Relaxed point defects in RbSb (P21/c)

Each is one defect in a periodic cell, named by the atoms that it adds and removes. Nearby atoms may have rearranged, and its site needn't be the most stable one. Unless it was free, the lattice is the bulk crystal's, which may come from another functional.

One Rb vacancy (Rb23Sb24, charge -1), relaxed in r2SCAN+rVV10:
47
Lattice="-7.3549 7.1413 -0.0268 -1.66 0 -12.6121 -7.3549 -14.2826 -0.0268" pbc="T T T"
Rb -7.423 -2.342 -12.262
Rb -7.4 4.794 -12.284
Sb -14.68 -5.984 -11.009
Sb -7.368 -5.886 -10.994
Sb -7.365 1.241 -11.037
Rb -11.805 -0.898 -10.742
Rb -11.475 -7.862 -10.571
Rb -4.161 -0.656 -10.544
Sb -5.273 2.866 -9.979
Sb -12.677 -4.329 -9.885
Sb -5.32 -4.221 -9.913
Sb -8.308 -0.659 -9.087
Sb -8.188 -7.829 -9.046
Sb -8.209 6.384 -9.019
Rb -9.307 -11.385 -8.489
Rb -9.362 -4.237 -8.43
Rb -9.358 2.862 -8.417
Sb -6.237 -2.295 -7.964
Sb -6.135 4.738 -7.952
Sb -6.171 -9.502 -7.913
Rb -13.48 -5.959 -6.689
Rb -6.096 -5.903 -6.708
Rb -6.086 1.217 -6.738
Rb -10.234 -8.346 -5.998
Rb -10.262 -1.194 -5.981
Rb -2.935 -1.228 -5.919
Sb -10.197 -4.739 -4.757
Sb -10.174 -11.922 -4.748
Sb -10.221 2.336 -4.667
Rb -6.988 -2.896 -4.263
Rb -7.002 -9.99 -4.205
Rb -7.047 4.277 -4.249
Sb -8.155 -6.406 -3.65
Sb -8.097 0.719 -3.658
Sb -8.147 -13.58 -3.608
Sb -11.068 -10.01 -2.775
Sb -11.038 -2.878 -2.729
Sb -3.714 -2.901 -2.655
Rb -12.182 -6.38 -2.129
Rb -4.766 0.743 -2.084
Rb -4.925 -6.647 -1.982
Sb -9.056 -8.299 -1.699
Sb -8.941 -1.222 -1.712
Sb -1.657 -1.208 -1.603
Rb -8.582 -11.667 -0.38
Rb -8.981 -4.777 -0.378
Rb -8.976 2.306 -0.383

One Sb vacancy (Rb24Sb23, charge +1), relaxed in r2SCAN+rVV10:
47
Lattice="-7.3549 7.1413 -0.0268 -1.66 0 -12.6121 -7.3549 -14.2826 -0.0268" pbc="T T T"
Rb -7.421 -9.481 -12.279
Rb -7.329 -2.346 -12.283
Rb -7.431 4.734 -12.274
Sb -7.28 1.242 -11.003
Sb -7.374 -5.991 -10.945
Rb -11.488 -0.618 -10.583
Rb -11.377 -7.945 -10.523
Rb -4.1 -0.655 -10.438
Sb -13.308 -4.908 -10.153
Sb -5.307 -4.281 -9.929
Sb -5.363 2.982 -9.766
Sb -15.071 -7.153 -9.55
Sb -8.184 -0.71 -9.077
Sb -8.082 -7.96 -8.949
Rb -9.567 -4.249 -8.522
Rb -9.363 2.777 -8.403
Rb -9.397 -11.351 -8.326
Sb -13.369 -2.69 -8.253
Sb -6.436 5.009 -8
Sb -6.173 -2.386 -7.947
Rb -6.154 -5.902 -6.673
Rb -6.112 1.204 -6.637
Rb -13.395 -5.92 -6.498
Rb -2.709 -1.189 -6.066
Rb -10.251 -1.24 -5.976
Rb -10.301 -8.338 -5.944
Sb -10.174 -11.922 -4.673
Sb -10.16 -4.798 -4.7
Sb -10.184 2.359 -4.741
Rb -7.021 -9.963 -4.27
Rb -7.012 -2.87 -4.248
Rb -7.048 4.293 -4.225
Sb -8.141 -6.45 -3.562
Sb -8.165 0.689 -3.625
Sb -8.136 -13.547 -3.518
Sb -11.119 -9.994 -2.752
Sb -3.699 -2.85 -2.77
Sb -11.05 -2.891 -2.727
Rb -4.796 -6.424 -2.103
Rb -4.858 0.66 -2.142
Rb -12.193 -6.387 -2.009
Sb -9.075 -8.358 -1.615
Sb -9.01 -1.225 -1.638
Sb -1.683 -1.222 -1.578
Rb -9.15 -11.919 -0.366
Rb -8.952 2.358 -0.435
Rb -8.915 -4.772 -0.346

One Sb vacancy (Rb24Sb23, charge -1), relaxed in r2SCAN+rVV10:
47
Lattice="-7.3549 7.1413 -0.0268 -1.66 0 -12.6121 -7.3549 -14.2826 -0.0268" pbc="T T T"
Rb -7.398 -2.295 -12.308
Rb -7.39 4.807 -12.239
Rb -7.411 -9.345 -12.029
Sb -14.703 -5.921 -11.063
Sb -7.506 -5.787 -11.074
Sb -7.267 1.29 -11.019
Rb -11.385 -7.709 -10.534
Rb -4.164 -0.694 -10.518
Rb -11.684 -0.663 -10.445
Sb -5.363 -4.219 -9.986
Sb -12.666 -4.289 -9.911
Sb -5.183 2.921 -9.918
Sb -8.214 -0.61 -9.064
Sb -8.174 6.42 -9.041
Rb -9.429 -4.071 -8.511
Rb -9.384 2.921 -8.467
Rb -9.23 -11.515 -8.311
Sb -6.201 -2.348 -7.963
Sb -6.087 4.808 -7.943
Sb -6.155 -9.66 -7.797
Rb -6.44 -6.136 -7.075
Rb -13.34 -5.993 -6.672
Rb -6.132 1.239 -6.704
Rb -10.187 -8.465 -5.969
Rb -10.349 -1.212 -5.962
Rb -2.93 -1.205 -5.97
Sb -10.2 2.356 -4.768
Sb -10.22 -11.953 -4.668
Sb -10.204 -4.815 -4.724
Rb -7.034 -2.925 -4.301
Rb -6.973 -10.077 -4.203
Rb -7.024 4.266 -4.245
Sb -8.135 -6.483 -3.679
Sb -8.142 -13.603 -3.622
Sb -8.168 0.694 -3.637
Sb -3.708 -2.875 -2.763
Sb -11.073 -10.026 -2.697
Sb -11.059 -2.893 -2.702
Rb -12.162 -6.439 -2.102
Rb -4.856 -6.418 -2.124
Rb -4.856 0.67 -2.097
Sb -8.993 -8.362 -1.654
Sb -9.021 -1.213 -1.647
Sb -1.671 -1.231 -1.625
Rb -8.911 -11.943 -0.416
Rb -8.911 -4.753 -0.416
Rb -9.029 2.332 -0.399

One Sb vacancy (Rb24Sb23, charge -2, atomic moments summing to 0.4 μB), relaxed in r2SCAN+rVV10:
47
Lattice="-7.3549 7.1413 -0.0268 -1.66 0 -12.6121 -7.3549 -14.2826 -0.0268" pbc="T T T"
Rb -7.402 -2.275 -12.271
Rb -7.382 4.787 -12.233
Rb -7.465 -9.354 -11.992
Sb -14.748 -5.992 -11.05
Sb -7.505 -5.777 -11.038
Sb -7.29 1.295 -10.992
Rb -11.366 -7.729 -10.516
Rb -11.674 -0.674 -10.488
Rb -4.161 -0.657 -10.5
Sb -12.686 -4.334 -9.969
Sb -5.333 -4.198 -9.994
Sb -5.157 2.956 -9.909
Sb -8.227 -0.626 -9.036
Sb -8.211 6.374 -9.007
Rb -9.506 -4.015 -8.506
Rb -9.391 2.887 -8.423
Rb -9.195 -11.511 -8.324
Sb -6.195 -2.353 -7.951
Sb -6.085 4.813 -7.908
Sb -6.092 -9.688 -7.825
Rb -6.627 -6.18 -7.24
Rb -13.34 -6.004 -6.694
Rb -6.098 1.24 -6.728
Rb -10.229 -8.478 -5.968
Rb -10.396 -1.166 -5.936
Rb -2.945 -1.217 -5.948
Sb -10.226 -4.833 -4.784
Sb -10.194 -11.967 -4.683
Sb -10.211 2.376 -4.737
Rb -7.049 -2.927 -4.308
Rb -6.943 -10.081 -4.22
Rb -7.023 4.27 -4.228
Sb -8.126 -6.471 -3.736
Sb -8.146 0.725 -3.659
Sb -8.117 -13.607 -3.615
Sb -11.061 -10.038 -2.701
Sb -11.005 -2.887 -2.68
Sb -3.722 -2.871 -2.723
Rb -12.126 -6.412 -2.103
Rb -4.865 -6.434 -2.093
Rb -4.861 0.683 -2.075
Sb -8.962 -8.355 -1.684
Sb -8.955 -1.167 -1.632
Sb -1.67 -1.219 -1.61
Rb -8.873 -4.756 -0.45
Rb -8.903 -11.923 -0.411
Rb -8.983 2.347 -0.397

One interstitial Rb atom (Rb25Sb24, charge +1), relaxed in r2SCAN+rVV10:
49
Lattice="-7.3549 7.1413 -0.0268 -1.66 0 -12.6121 -7.3549 -14.2826 -0.0268" pbc="T T T"
Rb -14.093 -9.049 -12.643
Rb -7.307 -9.462 -12.293
Rb -7.444 -2.425 -12.211
Sb -14.615 -5.787 -11.085
Sb -7.222 -5.926 -11.045
Sb -7.564 1.084 -10.981
Rb -9.423 4.1 -11.042
Rb -11.408 -0.727 -10.532
Rb -11.509 -7.755 -10.387
Rb -4.398 -0.438 -10.437
Sb -5.604 2.975 -10.019
Sb -5.193 -4.294 -9.875
Sb -12.555 -4.2 -9.925
Sb -8.156 -7.826 -9.102
Sb -8.299 6.726 -9.057
Sb -8.152 -0.853 -8.932
Rb -9.444 -11.282 -8.539
Rb -9.24 -4.315 -8.428
Rb -9.343 2.436 -7.961
Sb -6.453 4.816 -7.976
Sb -6.166 -9.483 -7.944
Sb -6.029 -2.412 -7.884
Rb -6.119 -5.965 -6.669
Rb -13.539 -5.86 -6.686
Rb -5.93 1.185 -6.663
Rb -10.292 -8.371 -6.059
Rb -10.328 -1.274 -5.962
Rb -2.776 -1.338 -5.957
Sb -10.039 -12.085 -4.808
Sb -10.193 -4.803 -4.819
Sb -10.277 2.32 -4.566
Rb -7.039 -10.034 -4.279
Rb -6.999 -2.93 -4.267
Rb -7.062 4.179 -4.149
Sb -8.193 -6.464 -3.667
Sb -8.18 0.618 -3.664
Sb -8.078 -13.713 -3.552
Sb -10.978 -10.15 -2.934
Sb -11.079 -2.944 -2.809
Sb -3.766 -2.85 -2.633
Rb -12.119 -6.383 -2.277
Rb -4.973 -6.613 -2.158
Rb -4.843 0.699 -2.089
Sb -9.035 -8.409 -1.714
Sb -9.016 -1.346 -1.705
Sb -1.672 -1.274 -1.503
Rb -9.35 2.018 -0.587
Rb -8.874 -11.912 -0.416
Rb -8.938 -4.845 -0.408

One interstitial Sb atom (Rb24Sb25, charge +1), relaxed in r2SCAN+rVV10:
49
Lattice="-7.3549 7.1413 -0.0268 -1.66 0 -12.6121 -7.3549 -14.2826 -0.0268" pbc="T T T"
Rb -7.412 -9.521 -12.411
Rb -7.424 -2.24 -12.28
Rb -7.691 4.694 -12.26
Sb -7.158 -5.737 -11.257
Sb -14.904 -5.936 -11.001
Sb -7.454 1.206 -11.008
Rb -11.926 -8.036 -10.8
Rb -11.593 -0.739 -10.519
Rb -4.241 -0.643 -10.516
Sb -12.603 -4.457 -10.261
Sb -5.265 -4.181 -9.852
Sb -5.418 2.843 -9.915
Sb -8.684 -7.51 -9.645
Sb -8.275 -0.662 -9.002
Sb -8.303 6.405 -8.994
Rb -9.272 -4.22 -8.502
Rb -9.376 2.843 -8.355
Rb -9.533 -11.548 -8.3
Sb -6.212 -2.274 -7.916
Sb -6.259 4.728 -7.936
Sb -12.563 -3.027 -7.846
Sb -7.521 -8.719 -7.479
Rb -13.506 -6.178 -6.622
Rb -5.998 -5.667 -6.561
Rb -6.148 1.225 -6.596
Rb -10.149 -1.177 -5.869
Rb -2.975 -1.218 -5.873
Rb -10.58 -8.35 -5.837
Sb -10.18 -4.819 -4.771
Sb -10.156 2.366 -4.677
Sb -10.248 -11.923 -4.608
Rb -7.008 -10.11 -4.228
Rb -7.082 -2.853 -4.192
Rb -7.056 4.261 -4.147
Sb -8.151 -6.495 -3.715
Sb -8.212 -13.608 -3.542
Sb -8.142 0.713 -3.526
Sb -11.033 -2.952 -2.751
Sb -3.787 -2.917 -2.695
Sb -11.109 -10.017 -2.618
Rb -4.85 -6.533 -2.254
Rb -12.175 -6.433 -2.095
Rb -4.864 0.689 -2.05
Sb -8.982 -8.368 -1.695
Sb -9.057 -1.243 -1.62
Sb -1.777 -1.245 -1.571
Rb -8.751 -4.832 -0.525
Rb -9.002 -11.928 -0.372
Rb -9.124 2.289 -0.368

One interstitial Sb atom (Rb24Sb25, charge +3), relaxed in r2SCAN+rVV10:
49
Lattice="-7.3549 7.1413 -0.0268 -1.66 0 -12.6121 -7.3549 -14.2826 -0.0268" pbc="T T T"
Rb -7.5 -9.591 -12.246
Rb -7.574 -2.28 -12.135
Rb -6.98 4.987 -12.079
Sb -14.647 -5.891 -10.974
Sb -7.364 -5.839 -11.005
Sb -7.148 1.175 -10.899
Rb -11.422 -7.766 -10.484
Rb -11.424 -0.78 -10.496
Rb -4.058 -0.723 -10.47
Sb -5.121 2.855 -9.856
Sb -12.626 -4.252 -9.847
Sb -5.293 -4.251 -9.845
Sb -8.103 -7.938 -9.119
Sb -8.144 6.457 -8.998
Sb -8.177 -0.66 -8.944
Rb -9.258 2.889 -8.484
Rb -9.252 -11.459 -8.345
Rb -9.356 -4.283 -8.3
Sb -6.106 4.774 -7.972
Sb -6.122 -9.463 -7.876
Sb -6.199 -2.33 -7.876
Rb -6.019 1.25 -6.694
Rb -13.481 -5.939 -6.642
Rb -6.201 -5.944 -6.618
Rb -2.995 -1.29 -6.063
Rb -10.363 -8.464 -6
Rb -10.339 -1.198 -5.98
Sb -10.273 -12.027 -4.684
Sb -10.433 -4.666 -4.696
Sb -10.304 2.337 -4.637
Rb -7.075 4.28 -4.396
Rb -7.163 -10.083 -4.203
Rb -7.166 -2.881 -4.106
Sb -8.175 0.7 -3.776
Sb -8.302 -13.785 -3.652
Sb -8.496 -6.45 -3.698
Sb -11.206 -10.145 -2.744
Sb -11.203 -2.796 -2.693
Rb -5.339 -6.714 -2.446
Sb -3.565 -3.22 -2.302
Rb -12.349 -6.496 -2.144
Rb -4.731 0.442 -2.122
Sb -9.206 -8.394 -1.672
Sb -9.269 -0.883 -1.665
Sb -1.532 -1.265 -1.476
Rb -7.405 2.645 -0.897
Rb -8.961 -11.939 -0.402
Rb -9.163 -4.774 -0.446
Sb -3.271 -5.258 -0.076

One interstitial Sb atom (Rb24Sb25, charge -1), loosely relaxed in r2SCAN+rVV10:
49
Lattice="-7.3549 7.1413 -0.0268 -1.66 0 -12.6121 -7.3549 -14.2826 -0.0268" pbc="T T T"
Rb -7.52 -9.583 -12.507
Rb -7.376 -2.183 -12.305
Rb -7.56 4.694 -12.308
Sb -7.206 -5.645 -11.286
Sb -14.988 -6.125 -11.136
Sb -7.341 1.288 -11.048
Rb -11.832 -7.927 -10.639
Sb -12.763 -4.437 -10.379
Rb -4.199 -0.636 -10.443
Rb -11.933 -0.793 -10.266
Sb -5.342 -4.139 -9.797
Sb -5.278 2.851 -9.849
Sb -8.5 -7.648 -9.622
Sb -8.382 -0.593 -9.144
Sb -8.282 6.372 -8.972
Rb -9.285 -4.312 -8.591
Rb -9.04 -11.302 -8.459
Rb -9.379 2.875 -8.439
Sb -6.37 -2.161 -7.932
Sb -6.217 4.705 -7.903
Sb -12.624 -3.391 -7.805
Sb -7.052 -8.368 -7.388
Rb -6.209 1.245 -6.631
Rb -13.49 -6.402 -6.389
Rb -6.032 -5.303 -6.315
Rb -10.336 -8.345 -6.027
Rb -10.343 -1.19 -6.028
Rb -3.003 -1.209 -5.941
Sb -10.152 -4.863 -4.751
Sb -10.211 -11.985 -4.72
Sb -10.09 2.341 -4.713
Rb -7.048 -10.085 -4.27
Rb -7.201 -2.789 -4.143
Rb -7.097 4.249 -4.142
Sb -8.155 -6.523 -3.577
Sb -8.246 -13.653 -3.472
Sb -8.157 0.669 -3.484
Sb -11.128 -10.047 -2.786
Sb -3.813 -2.961 -2.758
Sb -11.058 -2.948 -2.799
Rb -4.83 -6.52 -2.225
Rb -12.158 -6.445 -2.114
Rb -4.848 0.7 -2.117
Sb -9.086 -8.426 -1.633
Sb -9.123 -1.255 -1.551
Sb -1.834 -1.317 -1.537
Rb -8.798 -4.822 -0.458
Rb -9.111 -11.953 -0.359
Rb -9.16 2.243 -0.276

One interstitial Sb atom (Rb24Sb25, charge -3), relaxed in r2SCAN+rVV10:
49
Lattice="-7.3549 7.1413 -0.0268 -1.66 0 -12.6121 -7.3549 -14.2826 -0.0268" pbc="T T T"
Sb -5.107 -3.617 -12.465
Rb -7.464 -9.367 -12.288
Rb -7.327 4.937 -12.181
Rb -8.202 -2.356 -11.862
Sb -14.669 -5.719 -11.127
Sb -7.252 1.334 -11.006
Sb -7.64 -5.974 -10.929
Rb -11.649 -0.345 -10.658
Rb -11.555 -7.721 -10.504
Rb -4.318 -0.783 -10.498
Sb -12.605 -4.057 -10.012
Sb -5.207 2.953 -9.887
Sb -5.625 -4.31 -9.607
Sb -8.204 6.611 -9.119
Sb -8.402 -7.898 -8.895
Sb -8.303 -0.421 -8.934
Rb -9.453 3.062 -8.648
Rb -9.306 -11.391 -8.374
Rb -9.367 -4.233 -8.314
Sb -6.195 4.872 -7.965
Sb -6.162 -9.413 -7.925
Sb -6.352 -2.211 -7.698
Rb -13.337 -5.84 -6.819
Rb -6.122 1.35 -6.68
Rb -6.131 -5.987 -6.5
Rb -10.27 -1.303 -6.041
Rb -2.931 -1.152 -6.049
Rb -10.358 -8.383 -5.839
Sb -9.997 2.268 -4.964
Sb -10.224 -11.924 -4.744
Sb -10.141 -4.851 -4.684
Rb -7.021 4.336 -4.38
Rb -7.044 -9.997 -4.25
Rb -6.884 -3.056 -4.093
Sb -8.013 -13.472 -3.782
Sb -8.039 0.397 -3.833
Sb -8.138 -6.578 -3.461
Sb -3.373 -2.914 -2.884
Sb -11.124 -2.895 -2.788
Sb -11.174 -10.157 -2.674
Rb -12.2 -6.503 -2.184
Rb -4.661 0.405 -2.118
Rb -4.602 -6.271 -2.027
Sb -9.027 -1.324 -1.702
Sb -1.412 -1.164 -1.675
Sb -9.098 -8.526 -1.521
Rb -7.846 2.367 -0.988
Rb -8.951 -12.038 -0.384
Rb -9.099 -4.89 -0.439

One interstitial Sb atom (Rb24Sb25, charge +2, atomic moments summing to 0.5 μB), loosely relaxed in r2SCAN+rVV10:
49
Lattice="-7.3549 7.1413 -0.0268 -1.66 0 -12.6121 -7.3549 -14.2826 -0.0268" pbc="T T T"
Rb -7.498 -9.539 -12.187
Rb -7.614 -2.342 -12.144
Rb -6.97 4.996 -12.083
Sb -14.645 -5.878 -10.975
Sb -7.431 -5.975 -10.933
Sb -7.144 1.167 -10.917
Rb -11.416 -7.756 -10.46
Rb -4.066 -0.772 -10.517
Rb -11.451 -0.747 -10.487
Sb -5.337 -4.322 -9.88
Sb -12.612 -4.221 -9.886
Sb -5.122 2.85 -9.859
Sb -8.173 -0.678 -8.963
Sb -8.17 6.444 -9.021
Sb -8.192 -7.957 -8.935
Rb -9.283 2.876 -8.498
Rb -9.254 -11.472 -8.325
Rb -9.344 -4.278 -8.307
Sb -6.121 4.775 -7.98
Sb -6.186 -2.36 -7.893
Sb -6.116 -9.507 -7.84
Rb -13.453 -5.947 -6.695
Rb -6.033 1.236 -6.703
Rb -6.193 -5.945 -6.624
Rb -10.403 -8.463 -5.953
Rb -2.965 -1.274 -6.029
Rb -10.321 -1.195 -5.987
Sb -10.303 -12.002 -4.696
Sb -10.431 -4.674 -4.703
Sb -10.275 2.347 -4.643
Rb -7.064 4.299 -4.392
Rb -7.164 -10.08 -4.215
Rb -7.137 -2.882 -4.109
Sb -8.16 0.692 -3.768
Sb -8.25 -13.69 -3.698
Sb -8.485 -6.438 -3.689
Sb -11.216 -10.15 -2.713
Sb -11.193 -2.806 -2.689
Rb -5.323 -6.746 -2.488
Sb -3.487 -3.137 -2.324
Rb -12.341 -6.47 -2.138
Rb -4.721 0.45 -2.118
Sb -9.209 -8.386 -1.671
Sb -9.253 -0.902 -1.658
Sb -1.453 -1.191 -1.528
Rb -7.457 2.66 -0.863
Rb -8.938 -11.928 -0.396
Rb -9.132 -4.777 -0.433
Sb -3.357 -5.23 -0.162

One interstitial Sb atom (Rb24Sb25, charge -2, atomic moments summing to 0.4 μB), loosely relaxed in r2SCAN+rVV10:
49
Lattice="-7.3549 7.1413 -0.0268 -1.66 0 -12.6121 -7.3549 -14.2826 -0.0268" pbc="T T T"
Sb -5.132 -3.625 -12.467
Rb -7.487 -9.374 -12.273
Rb -7.33 4.937 -12.178
Rb -8.212 -2.343 -11.864
Sb -14.633 -5.75 -11.098
Sb -7.244 1.32 -10.993
Sb -7.598 -5.972 -10.893
Rb -11.63 -0.356 -10.675
Rb -11.527 -7.712 -10.501
Rb -4.307 -0.784 -10.514
Sb -12.589 -4.049 -10.02
Sb -5.212 2.974 -9.894
Sb -5.611 -4.309 -9.605
Sb -8.217 6.614 -9.104
Sb -8.385 -7.892 -8.861
Sb -8.308 -0.418 -8.93
Rb -9.452 3.057 -8.635
Rb -9.305 -11.385 -8.376
Rb -9.384 -4.249 -8.3
Sb -6.215 4.893 -7.989
Sb -6.158 -9.424 -7.928
Sb -6.381 -2.218 -7.734
Rb -13.336 -5.83 -6.817
Rb -6.122 1.358 -6.699
Rb -6.131 -5.995 -6.502
Rb -10.258 -1.312 -6.033
Rb -2.923 -1.158 -6.05
Rb -10.373 -8.392 -5.846
Sb -9.971 2.257 -4.929
Sb -10.228 -11.919 -4.743
Sb -10.122 -4.854 -4.663
Rb -7.005 4.342 -4.387
Rb -7.056 -9.994 -4.25
Rb -6.872 -3.05 -4.098
Sb -8.028 -13.476 -3.795
Sb -8.02 0.402 -3.843
Sb -8.146 -6.578 -3.481
Sb -3.369 -2.918 -2.881
Sb -11.123 -2.911 -2.776
Sb -11.179 -10.175 -2.662
Rb -12.23 -6.509 -2.178
Rb -4.681 0.403 -2.1
Rb -4.627 -6.288 -2.029
Sb -9.039 -1.294 -1.732
Sb -1.404 -1.162 -1.711
Sb -9.13 -8.503 -1.549
Rb -7.862 2.374 -0.989
Rb -8.939 -12.019 -0.388
Rb -9.09 -4.88 -0.437

Rb in place of one Sb atom (Rb25Sb23, charge +2), relaxed in r2SCAN+rVV10:
48
Lattice="-7.3549 7.1413 -0.0268 -1.66 0 -12.6121 -7.3549 -14.2826 -0.0268" pbc="T T T"
Rb -7.267 -9.267 -12.291
Rb -7.328 -2.349 -12.202
Rb -7.43 4.599 -12.183
Sb -7.291 -5.902 -10.925
Sb -7.248 1.231 -10.913
Rb -11.385 -7.928 -10.483
Rb -11.431 -0.592 -10.491
Rb -4.101 -0.675 -10.306
Sb -13.23 -4.817 -9.995
Sb -5.238 -4.245 -9.831
Sb -5.35 2.979 -9.626
Sb -15.012 -7.149 -9.405
Sb -8.077 -7.891 -8.987
Sb -8.142 -0.703 -8.987
Rb -9.514 -4.223 -8.528
Rb -9.369 -11.336 -8.302
Rb -9.32 2.766 -8.3
Sb -13.405 -2.589 -8.153
Sb -6.141 -2.374 -7.852
Sb -6.401 5.012 -7.881
Rb -6.164 -5.884 -6.619
Rb -6.107 1.178 -6.526
Rb -13.375 -5.834 -6.44
Rb -10.169 -8.398 -6.026
Rb -2.661 -1.176 -6.009
Rb -10.274 -1.219 -5.95
Sb -9.919 -4.756 -4.81
Sb -10.145 -11.996 -4.665
Sb -10.197 2.399 -4.648
Rb -7.04 -9.964 -4.192
Rb -6.914 -2.838 -4.156
Rb -7.132 4.284 -4.148
Sb -8.09 -6.529 -3.518
Sb -8.245 0.644 -3.536
Sb -8.108 -13.508 -3.397
Sb -11.188 -10.055 -2.855
Rb -11.992 -6.665 -2.909
Sb -11.048 -3.039 -2.773
Sb -3.638 -2.813 -2.655
Rb -4.927 0.584 -2.154
Rb -4.772 -6.396 -2.078
Sb -9.198 -8.391 -1.6
Sb -9.09 -1.312 -1.589
Sb -1.63 -1.177 -1.445
Rb -9.674 -11.902 -0.352
Rb -8.906 -4.815 -0.321
Rb -8.97 2.312 -0.343
Rb -13.628 -5.872 -0.095

Rb in place of one Sb atom (Rb25Sb23, charge -2), loosely relaxed in r2SCAN+rVV10:
48
Lattice="-7.3549 7.1413 -0.0268 -1.66 0 -12.6121 -7.3549 -14.2826 -0.0268" pbc="T T T"
Rb -7.541 4.823 -12.369
Rb -7.332 -2.167 -12.266
Rb -7.479 -9.325 -12.099
Sb -7.423 -5.619 -11.206
Sb -14.809 -5.928 -11.122
Sb -7.258 1.384 -11.028
Rb -11.792 -7.815 -10.879
Rb -11.741 -0.607 -10.482
Rb -4.156 -0.628 -10.483
Sb -12.719 -4.348 -9.994
Sb -5.365 -4.11 -9.879
Sb -5.135 2.939 -9.925
Sb -8.176 6.378 -9.059
Sb -8.207 -0.448 -9.014
Rb -9.467 -3.791 -8.764
Rb -8.929 -7.521 -8.575
Rb -9.373 2.95 -8.424
Rb -9.208 -11.683 -8.233
Sb -6.044 4.821 -7.967
Sb -6.247 -2.213 -7.88
Sb -6.135 -9.677 -7.843
Rb -13.247 -5.993 -6.769
Rb -6.025 -5.878 -6.748
Rb -6.083 1.274 -6.62
Rb -2.924 -1.239 -5.945
Rb -10.367 -1.479 -5.775
Rb -10.42 -8.848 -5.723
Sb -9.809 -5.417 -5.654
Sb -10.199 2.349 -4.77
Sb -10.116 -12.103 -4.582
Rb -6.702 -10.191 -4.16
Rb -7.044 4.234 -4.208
Rb -7.436 -3.033 -4.082
Sb -8.021 -6.789 -3.896
Sb -8.034 -13.715 -3.556
Sb -8.145 0.732 -3.621
Sb -3.816 -2.862 -2.829
Sb -11.097 -10.209 -2.602
Rb -11.778 -6.138 -2.499
Sb -10.955 -2.612 -2.342
Rb -4.846 -6.389 -2.107
Rb -4.928 0.581 -2.064
Sb -9.039 -8.432 -1.726
Sb -1.741 -1.311 -1.613
Sb -8.903 -0.935 -1.375
Rb -8.784 -4.759 -0.535
Rb -8.867 -12.014 -0.439
Rb -9.124 2.445 -0.314

Rb in place of one Sb atom (Rb25Sb23, charge +1, atomic moments summing to 0.4 μB), loosely relaxed in r2SCAN+rVV10:
48
Lattice="-7.3549 7.1413 -0.0268 -1.66 0 -12.6121 -7.3549 -14.2826 -0.0268" pbc="T T T"
Rb -15.27 -5.852 -12.636
Rb -7.236 -9.266 -12.229
Rb -7.33 -2.328 -12.198
Rb -7.424 4.59 -12.133
Sb -7.29 -5.85 -10.957
Sb -7.257 1.194 -10.934
Rb -11.432 -7.93 -10.454
Rb -11.452 -0.593 -10.479
Rb -4.081 -0.677 -10.288
Sb -13.224 -4.73 -9.937
Sb -5.236 -4.205 -9.855
Sb -5.316 2.895 -9.641
Sb -14.99 -7.222 -9.401
Sb -8.111 -7.805 -8.986
Sb -8.168 -0.733 -8.994
Rb -9.553 -4.224 -8.542
Rb -9.318 -11.341 -8.354
Rb -9.314 2.762 -8.328
Sb -6.044 -9.58 -8.087
Sb -6.395 4.917 -7.867
Sb -6.154 -2.368 -7.844
Rb -6.149 -5.886 -6.634
Rb -13.397 -5.821 -6.486
Rb -6.111 1.183 -6.534
Rb -10.192 -8.415 -6.061
Rb -2.623 -1.179 -6.075
Rb -10.3 -1.23 -5.955
Sb -9.947 -4.757 -4.801
Sb -10.132 -12.002 -4.686
Sb -10.207 2.382 -4.659
Rb -7.034 -9.96 -4.221
Rb -6.936 -2.853 -4.166
Rb -7.12 4.268 -4.151
Sb -8.1 -6.524 -3.526
Sb -8.248 0.636 -3.54
Sb -8.104 -13.506 -3.393
Sb -11.169 -10.064 -2.853
Rb -11.997 -6.674 -2.872
Sb -11.063 -3.047 -2.749
Sb -3.634 -2.809 -2.678
Rb -4.918 0.591 -2.161
Rb -4.783 -6.405 -2.081
Sb -9.174 -8.401 -1.598
Sb -9.094 -1.315 -1.588
Sb -1.628 -1.181 -1.444
Rb -9.651 -11.918 -0.346
Rb -8.915 -4.82 -0.292
Rb -8.969 2.321 -0.345

Rb in place of one Sb atom (Rb25Sb23, charge -1, atomic moments summing to 0.4 μB), loosely relaxed in r2SCAN+rVV10:
48
Lattice="-7.3549 7.1413 -0.0268 -1.66 0 -12.6121 -7.3549 -14.2826 -0.0268" pbc="T T T"
Rb -7.319 -9.41 -12.426
Rb -7.326 -2.232 -12.284
Rb -7.625 4.733 -12.235
Sb -7.359 -5.704 -11.257
Sb -14.879 -5.909 -11.034
Sb -7.257 1.324 -10.997
Rb -11.847 -7.831 -10.824
Rb -11.645 -0.656 -10.505
Rb -4.158 -0.65 -10.476
Sb -12.717 -4.289 -10.072
Sb -5.312 -4.188 -9.907
Sb -5.149 2.954 -9.88
Sb -8.203 -0.579 -9.064
Sb -8.201 6.371 -9.012
Rb -8.677 -7.838 -8.779
Rb -9.459 -3.976 -8.638
Rb -9.328 2.917 -8.443
Rb -9.208 -11.634 -8.17
Sb -6.224 -2.309 -7.916
Sb -6.062 4.825 -7.909
Sb -13.228 -2.586 -7.798
Rb -13.292 -5.996 -6.762
Rb -5.942 -5.91 -6.726
Rb -6.111 1.252 -6.677
Rb -10.176 -1.237 -5.978
Rb -2.933 -1.193 -5.941
Rb -10.587 -8.487 -5.622
Sb -10.156 -4.884 -4.919
Sb -10.152 2.375 -4.765
Sb -10.238 -11.963 -4.557
Rb -6.935 -10.108 -4.269
Rb -7.08 -2.904 -4.26
Rb -7.035 4.26 -4.19
Sb -8.115 -6.572 -3.848
Sb -8.112 -13.594 -3.584
Sb -8.132 0.724 -3.612
Sb -10.945 -2.941 -2.812
Sb -3.751 -2.873 -2.783
Sb -11.096 -10.072 -2.528
Rb -4.83 -6.459 -2.223
Rb -12.116 -6.378 -2.113
Rb -4.891 0.65 -2.045
Sb -8.944 -8.355 -1.721
Sb -8.993 -1.192 -1.638
Sb -1.723 -1.234 -1.628
Rb -8.787 -4.768 -0.497
Rb -8.936 -11.948 -0.356
Rb -9.147 2.305 -0.391
